Relaxed crystal structures

TiMo3B4 (Amm2), relaxed in r2SCAN:
{"group": "Amm2", "cell": {"a": 6.155, "b": 3.161, "c": 8.44}, "sites": [["Ti", "2a", 0, 0, 0], ["Mo", "2b", 0.5, 0, 0.004], ["Mo", "4c", 0.25, 0, 0.2939], ["B", "2a", 0, 0, 0.7051], ["B", "2b", 0.5, 0, 0.7092], ["B", "4c", 0.2474, 0, 0.5875]]}

MoZnB (Cmcm), relaxed in r2SCAN:
{"group": "Cmcm", "cell": {"a": 3.103, "b": 14.809, "c": 3.039}, "sites": [["Mo", "4c", 0, 0.4181, 0.25], ["Zn", "4c", 0, 0.1997, 0.25], ["B", "4c", 0, 0.0336, 0.25]]}

MoGaB (Cmcm), relaxed in r2SCAN:
{"group": "Cmcm", "cell": {"a": 3.231, "b": 13.757, "c": 3.132}, "sites": [["Mo", "4c", 0, 0.4104, 0.25], ["Ga", "4c", 0, 0.2013, 0.25], ["B", "4c", 0, 0.0328, 0.25]]}

MoGa2 (I4/mmm), relaxed in r2SCAN:
{"group": "I4/mmm", "cell": {"a": 3.245, "c": 8.67}, "sites": [["Mo", "2a", 0, 0, 0], ["Ga", "4e", 0, 0, 0.3377]]}

MoNi2B (Pnma), relaxed in r2SCAN:
{"group": "Pnma", "cell": {"a": 6.056, "b": 6.215, "c": 4.368}, "sites": [["Mo", "4c", 0.0333, 0.25, 0.8931], ["Ni", "8d", 0.1755, 0.0593, 0.393], ["B", "4c", 0.8799, 0.25, 0.3905]]}

Ni2PdB (Pnma), no spin, relaxed in r2SCAN:
{"group": "Pnma", "cell": {"a": 5.411, "b": 6.795, "c": 4.465}, "sites": [["Pd", "4c", 0.0319, 0.25, 0.8655], ["Ni", "8d", 0.1775, 0.0658, 0.3512], ["B", "4c", 0.889, 0.25, 0.4049]]}

MoMn2B (Cmcm), relaxed in r2SCAN:
{"group": "Cmcm", "cell": {"a": 3.144, "b": 8.491, "c": 6.678}, "sites": [["Mo", "4c", 0, 0.441, 0.25], ["Mn", "8f", 0, 0.1458, 0.0547], ["B", "4c", 0, 0.7331, 0.25]]}

MoMnB2 (Amm2), relaxed in r2SCAN:
{"group": "Amm2", "cell": {"a": 3.019, "b": 3.123, "c": 8.115}, "sites": [["Mn", "2a", 0, 0, 0], ["Mo", "2b", 0.5, 0, 0.2873], ["B", "2a", 0, 0, 0.7017], ["B", "2b", 0.5, 0, 0.5759]]}

Mo2Ga3B2 (Cmmm), relaxed in r2SCAN:
{"group": "Cmmm", "cell": {"a": 3.21, "b": 15.845, "c": 3.341}, "sites": [["Ga", "2a", 0, 0, 0], ["Ga", "4j", 0, 0.4173, 0.5], ["Mo", "4i", 0, 0.1732, 0], ["B", "4j", 0, 0.276, 0.5]]}

MoGaB (I41/amd), relaxed in r2SCAN:
{"group": "I4_1/amd", "origin": 2, "cell": {"a": 3.187, "c": 27.409}, "sites": [["Mo", "8e", 0, 0.25, 0.2052], ["Ga", "8e", 0, 0.25, 0.1007], ["B", "8e", 0, 0.25, 0.0164]]}
